Relaxed structures: Mo3Sc on amorphous HfSiO4

The learned potential PET-MAD made the oxide and the electrode by melting and quenching. DFT then relaxed the atoms toward forces of 0.1 eV/Å.

A periodic stack of oxide and electrode (Hf19Mo50O76Sc17Si19), relaxed in r2SCAN:
181
Lattice="10.5 0 0 0 10.5 0 0 0 26.1445" pbc="T T T"
O 5.005 4.254 0.032
Si 3.414 4.455 0.104
O 7.025 5.896 0.085
Si 6.612 4.308 0.201
O 3.034 6.027 0.318
Si 2.388 10.194 0.314
O 2.615 8.601 0.445
O 10.286 6.325 0.798
O 6.219 0.227 0.893
Si 9.704 0.196 0.864
O 5.08 7.554 0.906
O 0.915 0.247 0.955
Si 3.471 7.375 1.115
O 3.494 0.475 1.185
O 2.938 3.686 1.464
O 9.121 9.36 1.512
O 7.197 3.809 1.605
O 9.44 1.525 1.778
Si 4.956 0.479 1.915
Hf 7.209 9.149 2.018
O 0.121 3.736 2.202
Hf 0.172 5.717 2.65
O 3.166 7.312 2.667
Hf 0.783 1.79 2.791
O 5.08 1.787 2.787
Hf 8.592 3.404 2.864
O 5.109 9.67 2.95
Si 3.013 3.944 3.051
O 7.167 7.62 3.254
O 7.668 0.037 3.397
O 1.991 5.117 3.483
O 9.017 5.215 3.54
O 2.486 2.521 3.693
O 0.945 0.102 3.773
O 4.359 4.215 3.867
O 7.347 2.61 4.254
O 10.06 2.388 4.357
O 0.841 7.081 4.387
Si 7.386 1.027 4.597
Hf 2.986 6.702 4.577
Hf 4.554 2.269 4.681
Si 7.471 7.609 4.831
O 4.9 7.278 4.992
O 9.03 7.957 5.036
Hf 4.819 9.365 4.979
O 3.517 0.569 5.163
O 5.955 0.757 5.333
O 2.89 8.642 5.325
Hf 1.7 10.299 5.492
O 6.756 8.877 5.588
O 7.206 6.24 5.71
Si 10.445 7.57 5.657
O 8.491 0.873 5.836
Si 9.741 1.975 5.912
O 3.308 5.646 6.315
O 0.517 8.881 6.437
O 4.574 3.019 6.527
O 0.481 1.143 6.556
O 10.315 6.304 6.7
O 9.353 3.306 6.782
Hf 5.335 6.126 6.8
Hf 8.522 5.246 6.929
Sc 7.286 9.944 7.339
Sc 3.17 4.047 7.608
Sc 6.078 2.996 7.956
Sc 10.491 10.184 8.326
Sc 3.353 8.343 8.654
Sc 0.421 6.437 8.787
Sc 9.495 3.144 9.032
Mo 5.828 7.463 9.184
Mo 8.665 8.352 9.38
Mo 5.499 10.219 9.511
Mo 4.637 5.213 9.62
Mo 7.833 5.791 9.645
Mo 7.715 0.993 9.829
Mo 2.717 0.4 10.153
Mo 4.646 2.117 10.159
Mo 2.229 3.215 10.346
Mo 1.22 8.885 10.537
Mo 0.432 1.449 10.837
Mo 6.631 3.591 10.799
Mo 2.599 6.361 10.969
Mo 0.217 4.537 11.208
Mo 10.073 7.151 11.277
Mo 9.273 10.076 11.347
Sc 7.154 8.307 11.553
Mo 5.687 5.989 11.722
Mo 8.759 2.689 11.899
Sc 4.148 8.877 11.892
Sc 6.558 0.909 12.196
Mo 3.474 4.422 12.191
Mo 8.438 5.641 12.637
Mo 1.479 10.422 12.796
Sc 3.682 1.698 12.946
Mo 1.147 2.782 13.213
Mo 1.522 7.9 13.177
Mo 1.23 5.439 13.439
Mo 9.515 8.548 13.543
Mo 9.639 0.888 13.651
Sc 6.157 3.937 13.801
Mo 3.976 6.414 13.803
Mo 6.84 6.858 14.147
Mo 9.585 3.887 14.226
Mo 7.412 9.726 14.169
Mo 3.158 9.511 14.572
Mo 5.395 0.614 14.987
Mo 7.793 1.921 14.987
Mo 3.276 3.988 15.19
Mo 10 6.719 15.15
Mo 5.176 8.319 15.313
Mo 0.728 9.599 15.614
Mo 0.738 2.105 15.717
Mo 2.346 6.871 15.749
Mo 7.99 4.996 15.985
Mo 3.007 1.212 16.114
Mo 8.098 8.215 16.117
Mo 9.041 0.17 16.339
Mo 5.609 2.886 16.468
Mo 0.682 4.913 16.462
Sc 5.143 5.801 16.642
Mo 6.276 9.89 16.934
Mo 9.31 2.964 17.117
Mo 0.558 7.816 17.319
Sc 3.302 9.069 17.451
Mo 4.643 1.179 17.932
Sc 2.745 3.406 18.044
Mo 9.413 5.833 17.957
Si 7.025 4.075 18.183
Sc 0.727 0.798 18.297
Sc 7.68 1.118 18.706
O 8.184 3.079 19.114
O 9.905 7.654 19.085
O 6.274 4.956 19.405
O 1.554 2.418 19.7
O 9.81 1.074 19.838
Hf 10.115 3.453 19.847
O 9.598 5.408 20.189
O 3.614 3.733 20.286
Si 9.884 7.004 20.56
O 7.571 0.602 20.872
Si 2.47 2.851 21.034
Hf 5.456 4.427 21.105
O 5.82 2.481 21.174
Si 9.115 1.038 21.288
O 0.804 7.163 21.323
O 8.748 7.696 21.479
O 9.154 2.625 21.73
O 5.155 0.029 21.838
Si 6.318 1.118 21.835
O 1.337 3.812 21.762
O 2.958 1.755 22.125
O 6.272 7.426 22.149
O 4.333 5.711 22.28
O 9.688 0.058 22.374
O 6.965 4.561 22.463
O 1.709 9.753 22.621
Si 7.745 7.821 22.748
Si 4.915 7.051 22.943
O 3.706 8.194 22.912
Hf 1.658 7.735 22.95
Hf 3.591 10.481 23.058
O 7.059 1.466 23.299
Hf 8.103 3.427 23.432
O 7.506 9.285 23.402
Hf 1.091 3.849 23.757
O 8.327 6.901 23.948
Hf 0.294 0.062 23.97
O 1.226 6.024 23.993
O 0.4 2.034 24.055
O 9.703 4.53 24.182
O 0.252 8.373 24.338
O 5.32 6.971 24.516
O 4.981 10.414 24.519
O 2.281 0.105 24.909
Hf 6.866 10.397 24.867
O 2.633 3.824 25.007
Hf 9.994 6.523 24.97
O 7.267 3.387 25.212
O 9.196 0.267 25.461
Si 6.157 7.209 25.86
O 7.085 8.542 26.004

A periodic stack of oxide and electrode (Hf19Mo50O76Sc17Si19), relaxed in r2SCAN:
181
Lattice="10.5 0 0 0 10.5 0 0 0 26.1632" pbc="T T T"
O 5.885 7.039 0.012
O 6.208 1.494 0.071
O 4.171 0.132 0.197
Hf 5.589 3.502 0.178
O 9.142 8.584 0.351
O 9.22 0.95 0.527
O 6.546 9.537 0.607
O 4.201 5.098 0.768
O 1.948 9.052 0.799
Si 5.584 0.312 1.014
Hf 2.452 0.772 1.103
Si 6.042 8.087 1.246
O 3.218 2.561 1.407
O 2.231 6.678 1.375
O 9.464 6.391 1.511
O 0.714 4.136 1.644
Hf 2.561 4.411 1.894
O 4.612 8.316 1.923
O 6.083 3.876 2.003
Si 9.575 1.109 2.09
O 0.722 0.921 2.341
O 7.199 7.695 2.267
O 5.506 0.495 2.59
Hf 2.709 8.155 2.64
Hf 9 8.304 2.553
O 9.129 2.527 2.68
Hf 9.499 4.496 2.67
O 8.96 10.269 2.801
O 2.92 10.223 2.905
Si 6.244 4.49 3.493
O 0.79 8.466 3.535
O 5.364 5.905 3.647
O 7.792 4.939 3.659
O 2.807 4.291 3.848
O 10.48 5.101 4.234
Hf 1.476 0.389 4.313
Hf 4.823 10.077 4.263
O 3.733 7.873 4.404
O 5.718 3.35 4.482
O 9.032 8.18 4.626
O 6.121 8.493 4.563
Si 5.192 7.122 4.707
O 1.388 2.261 4.851
Si 0.104 8.32 5.071
Si 2.356 3.527 5.194
O 3.194 0.277 5.28
O 6.058 0.54 5.478
O 0.508 9.758 5.725
Si 0.249 5.464 5.785
O 0.699 7.037 5.829
Sc 7.559 9.353 5.979
O 3.528 2.988 6.22
O 1.554 4.549 6.226
O 5.508 6.564 6.191
Hf 5.646 2.483 6.276
O 9.472 5.193 6.728
O 6.729 4.055 6.909
Hf 7.511 6.012 6.928
Sc 3.046 0.991 7.267
Mo 5.644 10.47 7.85
Sc 5.025 7.351 8.121
Sc 2.829 3.899 8.289
Sc 0.365 9.548 8.4
Mo 8.178 8.396 8.658
Sc 6.103 4.085 8.842
Sc 9.454 4.62 8.815
Sc 8.022 1.075 8.961
Mo 3.57 9.551 9.182
Mo 2.311 6.69 9.533
Mo 4.862 1.675 9.557
Mo 1.755 1.323 9.846
Mo 7.229 6.391 9.782
Mo 6.386 9.426 10.166
Mo 1.189 4.511 10.334
Mo 10.21 7.218 10.258
Mo 4.192 5.187 10.642
Mo 9.787 2.174 10.809
Mo 1.822 8.854 10.839
Mo 7.616 3.486 10.939
Mo 4.777 7.56 11.034
Mo 9.562 10.023 11.15
Mo 3.243 2.816 11.395
Mo 4.163 0.052 11.451
Mo 7.945 7.902 11.729
Mo 9.447 5.406 11.77
Mo 7.4 0.695 11.863
Mo 5.656 2.534 12.341
Mo 1.532 0.612 12.371
Mo 0.88 3.315 12.418
Sc 2.384 6.165 12.481
Sc 6.382 5.543 12.682
Sc 0.292 8.196 13.133
Mo 3.237 8.835 13.188
Mo 5.777 8.827 13.385
Sc 8.482 3.345 13.625
Mo 9.759 0.73 13.825
Mo 3.941 1.046 13.871
Mo 3.537 3.967 13.853
Mo 8.341 9.205 13.933
Mo 0.333 5.333 14.383
Mo 6.668 0.68 14.451
Mo 8.637 6.557 14.491
Mo 1.218 2.598 14.711
Mo 4.806 6.486 14.839
Mo 5.613 3.31 14.877
Mo 1.758 10.335 14.991
Mo 2.082 7.597 15.449
Mo 4.372 9.467 15.67
Mo 7.032 5.315 15.837
Mo 10.201 9.037 15.86
Mo 2.188 4.975 16.006
Mo 3.274 1.863 16.343
Mo 9.717 4.092 16.344
Sc 6.884 8.296 16.345
Mo 7.678 2.558 16.382
Mo 8.47 0.109 16.542
Mo 0.062 1.459 16.487
Mo 5.684 0.924 16.726
Mo 4.052 7.275 16.913
Sc 10.312 6.548 17.151
Sc 4.712 4.266 17.294
Mo 1.297 3.299 17.681
Sc 2.385 9.814 17.69
Si 3.595 2.122 18.689
Sc 8.69 2.872 18.949
O 4.481 3.575 19.23
O 2.169 2.485 19.591
O 3.042 9.108 19.756
O 4.386 1.244 20.07
O 7.122 2.965 20.532
O 1.774 6.661 20.573
O 4.455 6.964 20.596
Si 3.011 7.711 20.573
O 9.722 2.36 20.866
Hf 5.148 2.989 20.992
Hf 1.185 2.39 21.272
Hf 3.741 10.381 21.396
O 1.671 0.386 21.721
O 8.009 0.185 21.845
O 1.479 4.29 21.913
Si 1.208 5.868 21.904
O 6.755 6.034 21.853
Si 5.193 6.301 21.905
O 5.566 9.635 21.854
O 4.569 4.776 21.973
Hf 8.105 2.132 22.084
O 2.877 8.448 22.082
O 3.38 2.515 22.197
O 10.189 6.282 22.175
Si 7.056 9.575 22.523
O 5.992 1.957 22.684
O 7.862 8.205 22.756
Hf 8.393 6.297 22.98
O 2.274 6.21 23.148
O 8.424 4.051 23.241
O 4.68 7.189 23.21
O 0.727 2.082 23.391
O 3.579 0.13 23.499
Hf 3.403 3.986 23.536
Si 3.095 7.599 23.541
Hf 1.409 0.058 23.704
O 6.782 10.075 24.123
Hf 5.195 0.97 24.237
O 8.313 1.74 24.232
O 10.095 9.973 24.174
O 2.098 8.63 24.423
O 5.009 5.01 24.644
Si 8.51 3.303 24.706
O 4.331 2.654 24.823
Si 0.872 2.751 24.884
O 1.961 3.915 24.921
O 8.639 6.418 24.959
O 3.353 7.025 25.302
Hf 8.556 10.299 25.28
O 9.98 3.381 25.389
O 1.439 1.31 25.553
O 0.573 6.977 25.606
O 7.398 3.867 25.697
Si 4.646 6.11 25.752
Si 9.548 7.014 26.135
Si 1.946 7.678 26.072

A periodic stack of oxide and electrode (Hf19Mo50O76Sc17Si19), relaxed in r2SCAN:
181
Lattice="10.5 0 0 0 10.5 0 0 0 26.6764" pbc="T T T"
O 4.01 10.219 0.006
Si 9.001 9.136 0.124
O 8.696 0.232 0.409
O 2.038 3.363 0.355
Hf 7.753 4.431 0.512
O 5.764 7.859 0.678
O 1.461 0.592 0.959
O 4.488 2.048 0.981
Hf 0.348 4.66 1.087
O 2.811 8.202 1.204
O 7.356 2.455 1.43
O 8.872 8.31 1.494
Si 7.8 0.869 1.571
O 6.389 0.122 1.847
Hf 2.381 2.064 1.84
O 8.99 5.367 1.841
Hf 4.922 9.286 1.76
O 6.014 4.747 1.867
O 0.86 6.543 2.247
Si 2.191 7.461 2.529
Hf 5.586 2.859 2.613
O 0.701 3.184 2.598
O 3.518 0.015 2.763
O 8.705 0.787 2.964
Hf 9.293 7.056 2.952
O 3.609 3.262 3.079
O 3.429 6.686 3.261
Hf 5.504 6.106 3.412
O 1.605 8.781 3.415
O 5.456 8.449 3.512
O 7.37 6.783 3.625
Si 2.414 10.136 3.886
O 1.845 1.237 4.011
O 8.851 8.82 4.133
O 5.358 1.786 4.265
Si 8.772 10.416 4.349
Hf 10.345 2.466 4.356
O 6.101 4.256 4.356
O 8.506 3.145 4.461
O 9.876 6.241 4.718
Hf 3.57 2.381 4.945
O 9.965 0.644 5.149
Hf 6.891 8.308 5.065
O 7.4 10.401 5.238
Si 7.314 3.777 5.374
O 5.446 6.736 5.375
O 2.934 9.773 5.378
Hf 3.853 7.89 5.83
O 0.572 3.207 6.018
O 3.342 3.98 6.053
Si 9.107 6.162 6.119
O 7.92 5.057 6.155
O 2.323 6.763 6.417
O 5.445 9.216 6.381
O 4.31 1.528 6.648
O 6.894 2.72 6.569
O 8.303 7.566 6.551
Hf 6.173 0.671 6.788
Hf 1.637 4.914 6.879
O 10.245 5.817 7.205
Sc 2.859 0.237 7.394
Sc 0.297 2.054 7.885
Sc 4.231 3.35 7.941
Sc 9.233 9.144 8.13
Sc 2.402 7.455 8.426
Sc 5.046 8.843 8.586
Sc 7.623 2.701 8.664
Mo 7.508 7.147 8.725
Mo 10.262 5.904 9.318
Mo 5.054 6.011 9.391
Mo 7.054 10.378 9.613
Mo 4.907 1.194 9.744
Mo 2.166 4.948 9.678
Mo 2.263 2.421 9.829
Mo 2.507 10.29 9.929
Mo 10.005 3.623 10.287
Mo 7.33 5.178 10.273
Mo 0.661 8.56 10.377
Sc 9.572 0.725 10.688
Mo 8.763 8.037 10.801
Mo 4.442 4.082 10.925
Mo 6.266 7.824 11.139
Sc 3.426 7.251 11.338
Mo 4.861 10.133 11.71
Sc 6.913 2.453 11.767
Mo 9.093 5.255 12.014
Mo 1.556 4.35 12.11
Mo 1.34 1.629 12.192
Mo 2.193 9.713 12.321
Mo 3.759 2.017 12.392
Mo 5.993 5.549 12.422
Mo 0.627 6.924 12.399
Mo 7.367 9.786 12.501
Mo 9.894 2.826 13.14
Mo 9.893 9.419 13.095
Mo 8.063 7.183 13.536
Mo 3.471 5.626 13.734
Mo 4.956 8.126 13.737
Mo 5.192 3.344 14.122
Mo 5.827 0.62 14.235
Mo 7.984 4.369 14.189
Mo 8.236 1.222 14.325
Mo 2.012 8.154 14.283
Mo 3.325 0.257 14.429
Mo 0.24 5.552 14.422
Mo 0.659 0.448 14.758
Sc 2.157 3.204 14.824
Mo 7.382 8.92 15.232
Mo 10.057 8.016 15.301
Mo 6.204 6.133 15.485
Mo 9.856 3.038 15.688
Mo 3.071 6.617 15.904
Mo 4.778 9.013 16.002
Mo 7.026 3.029 16.087
Mo 4.409 1.659 16.304
Mo 4.305 4.444 16.269
Mo 9.407 0.03 16.383
Mo 8.52 5.885 16.384
Mo 6.929 0.625 16.944
Mo 1.228 1.56 16.901
Sc 1.907 9.298 16.913
Sc 0.774 5.012 17.26
Mo 3.105 2.852 18.01
Sc 7.544 8.344 18.072
Sc 8.922 2.724 18.243
Sc 6.163 4.65 18.287
Sc 4.436 0.218 18.583
O 0.908 4.464 19.154
Si 7.049 0.684 19.39
Si 8.946 5.96 19.416
O 8.136 4.398 19.627
O 7.843 7.144 19.853
O 7.721 9.749 19.897
O 3.169 3.64 20.047
O 7.964 1.937 20.226
O 5.569 0.802 20.279
O 5.889 3.643 20.37
Si 1.856 4.559 20.424
Si 7.448 3.396 20.748
O 2.402 6.043 20.824
O 9.809 5.838 20.893
Hf 4.419 2.388 21.014
Hf 7.693 8.609 21.536
O 1.206 3.841 21.76
O 2.238 8.533 21.859
O 6.034 7.683 22.073
Si 2.332 6.951 22.17
O 7.853 3.719 22.255
O 9.347 7.958 22.329
O 2.5 1.622 22.352
Si 9.903 6.454 22.401
O 3.683 3.778 22.684
O 5.644 2.152 22.782
O 7.533 10.136 22.782
Si 2.163 3.162 22.866
O 0.956 6.465 22.932
Hf 2.679 10.151 22.895
O 3.709 6.726 23.062
O 4.554 9.959 23.195
O 6.056 5.386 23.28
Si 5.312 6.915 23.265
Si 7.6 4.696 23.534
O 8.881 5.673 23.487
Hf 6.114 0.469 23.728
Hf 4.998 3.599 24.234
O 1.658 3.448 24.369
O 2.034 9.937 24.645
O 5.664 7.548 24.716
O 7.085 3.792 24.813
O 4.142 1.957 25.043
O 3.785 4.652 25.39
O 6.227 0.796 25.731
Si 2.232 4.297 25.668
O 7.824 8.614 25.785
Si 6.64 7.513 26.036
O 1.285 5.497 26.177
O 7.306 6.059 26.193
Si 4.74 1.123 26.304
O 0.011 8.961 26.288
Hf 1.867 9.544 26.562
O 9.517 3.783 26.656
